Relaxed structures: Bi(0001) on NbC(001) (rock salt structure)

The metal film is strained to fit the substrate, and the learned potential PET-MAD placed it. DFT then relaxed the substrate's upper half and the film's two nearest planes, with the rest of the film rigid.

The strained film alone (42 Bi atoms), relaxed in r2SCAN+rVV10:
42
Lattice="3.1645 3.1645 0 -18.9872 18.9872 0 0 0 30.8762" pbc="T T F"
Bi -1.695 4.806 15.137
Bi -8.935 13.835 15.14
Bi -0.301 0.704 15.152
Bi -3.025 8.87 15.193
Bi -7.524 9.759 15.161
Bi -13.414 14.75 15.153
Bi -14.822 18.811 15.168
Bi 0.309 3.192 16.766
Bi -1.034 7.239 16.808
Bi -5.548 8.163 16.829
Bi -6.912 12.243 16.774
Bi -11.441 13.113 16.795
Bi -12.786 17.218 16.784
Bi -17.33 18.086 16.826
Bi -2.07 2.562 19.334
Bi -3.426 6.63 19.334
Bi -4.782 10.699 19.334
Bi -9.303 11.603 19.334
Bi -10.659 15.672 19.334
Bi -15.18 16.576 19.334
Bi -16.536 20.645 19.334
Bi -0.111 0.904 20.946
Bi -1.467 4.973 20.946
Bi -2.823 9.041 20.946
Bi -7.344 9.946 20.946
Bi -8.7 14.014 20.946
Bi -13.221 14.918 20.946
Bi -14.577 18.987 20.946
Bi 0.492 3.315 23.345
Bi -4.029 4.219 23.345
Bi -5.385 8.288 23.345
Bi -6.741 12.357 23.345
Bi -11.262 13.261 23.345
Bi -12.618 17.329 23.345
Bi -17.139 18.234 23.345
Bi -2.07 2.562 24.958
Bi -3.426 6.63 24.958
Bi -4.782 10.699 24.958
Bi -9.303 11.603 24.958
Bi -10.659 15.672 24.958
Bi -15.18 16.576 24.958
Bi -16.536 20.645 24.958

The substrate's slab alone (48 C and 48 Nb atoms), relaxed in r2SCAN+rVV10:
96
Lattice="3.1645 3.1645 0 -18.9872 18.9872 0 0 0 30.8762" pbc="T T F"
C -0.001 3.163 5.5
C 3.164 3.163 5.5
C -3.165 6.328 5.5
C -0.001 6.328 5.5
C -6.33 9.492 5.5
C -3.165 9.492 5.5
C -9.494 12.657 5.5
C -6.33 12.657 5.5
C -12.659 15.821 5.5
C -9.494 15.821 5.5
C -15.823 18.986 5.5
C -12.659 18.986 5.5
Nb 1.582 1.582 5.676
Nb -1.583 4.746 5.676
Nb 1.582 4.746 5.676
Nb -4.747 7.911 5.676
Nb -1.583 7.911 5.676
Nb -7.912 11.075 5.676
Nb -4.747 11.075 5.676
Nb -11.076 14.24 5.676
Nb -7.912 14.24 5.676
Nb -14.241 17.405 5.676
Nb -11.076 17.405 5.676
Nb -14.241 20.569 5.676
Nb 0 0 7.774
C -1.582 1.582 7.774
C 1.582 1.582 7.774
Nb -3.164 3.164 7.774
Nb 0 3.165 7.774
C -4.747 4.747 7.774
C -1.582 4.747 7.774
Nb -6.329 6.329 7.774
Nb -3.165 6.329 7.774
C -7.911 7.911 7.774
C -4.747 7.911 7.774
Nb -9.494 9.494 7.774
Nb -6.329 9.494 7.774
C -11.076 11.076 7.774
C -7.911 11.076 7.774
Nb -12.658 12.658 7.774
Nb -9.494 12.658 7.774
C -14.24 14.24 7.774
C -11.076 14.24 7.774
Nb -15.823 15.823 7.774
Nb -12.658 15.823 7.774
C -17.405 17.405 7.774
C -14.24 17.405 7.774
Nb -15.823 18.987 7.774
Nb 1.581 1.581 9.939
Nb -1.583 4.745 9.939
Nb 1.581 4.745 9.939
Nb -4.748 7.91 9.938
Nb -1.583 7.91 9.938
Nb -7.912 11.075 9.939
Nb -4.748 11.075 9.939
Nb -11.077 14.239 9.939
Nb -7.912 14.239 9.939
Nb -14.241 17.404 9.939
Nb -11.077 17.404 9.939
Nb -14.241 20.568 9.939
C -0.001 3.163 10.056
C 3.164 3.163 10.056
C -3.165 6.328 10.056
C -0.001 6.328 10.056
C -6.33 9.492 10.056
C -3.165 9.492 10.056
C -9.495 12.657 10.056
C -6.33 12.657 10.056
C -12.659 15.821 10.056
C -9.494 15.821 10.056
C -15.824 18.986 10.056
C -12.659 18.986 10.056
Nb -0.001 3.163 12.105
Nb 3.164 3.163 12.105
Nb -3.166 6.328 12.105
Nb -0.001 6.328 12.105
Nb -6.33 9.492 12.105
Nb -3.165 9.492 12.105
Nb -9.495 12.657 12.105
Nb -6.33 12.657 12.105
Nb -12.659 15.821 12.105
Nb -9.495 15.821 12.105
Nb -15.824 18.986 12.105
Nb -12.659 18.986 12.105
C 1.581 1.581 12.274
C -1.583 4.745 12.274
C 1.581 4.745 12.274
C -4.748 7.91 12.274
C -1.583 7.91 12.274
C -7.912 11.075 12.274
C -4.748 11.075 12.274
C -11.077 14.239 12.274
C -7.912 14.239 12.274
C -14.241 17.404 12.274
C -11.077 17.404 12.274
C -14.241 20.568 12.274

The strained film alone (42 Bi atoms), relaxed in r2SCAN+rVV10:
42
Lattice="3.1645 3.1645 0 -18.9872 18.9872 0 0 0 30.8762" pbc="T T F"
Bi -0.539 0.604 14.377
Bi -1.895 4.672 14.377
Bi -3.251 8.741 14.377
Bi -7.772 9.645 14.377
Bi -9.128 13.714 14.377
Bi -13.649 14.618 14.377
Bi -15.005 18.687 14.377
Bi 0.1 3.063 16.017
Bi -1.257 7.131 16.017
Bi -5.777 8.035 16.017
Bi -7.134 12.104 16.017
Bi -11.654 13.008 16.017
Bi -13.011 17.077 16.017
Bi -17.531 17.981 16.017
Bi -2.27 2.449 18.592
Bi -3.626 6.518 18.592
Bi -4.983 10.587 18.592
Bi -9.503 11.491 18.592
Bi -10.86 15.56 18.592
Bi -15.38 16.464 18.592
Bi -16.737 20.532 18.592
Bi -0.311 0.792 20.205
Bi -1.667 4.861 20.205
Bi -3.024 8.929 20.205
Bi -7.544 9.833 20.205
Bi -8.901 13.902 20.205
Bi -13.421 14.806 20.205
Bi -14.778 18.875 20.205
Bi 0.292 3.203 22.603
Bi -1.065 7.272 22.603
Bi -5.585 8.176 22.603
Bi -6.942 12.244 22.603
Bi -11.462 13.148 22.603
Bi -12.819 17.217 22.603
Bi -17.339 18.121 22.603
Bi -2.27 2.449 24.216
Bi -3.626 6.518 24.216
Bi -4.983 10.587 24.216
Bi -9.503 11.491 24.216
Bi -10.86 15.56 24.216
Bi -15.38 16.464 24.216
Bi -16.737 20.532 24.216
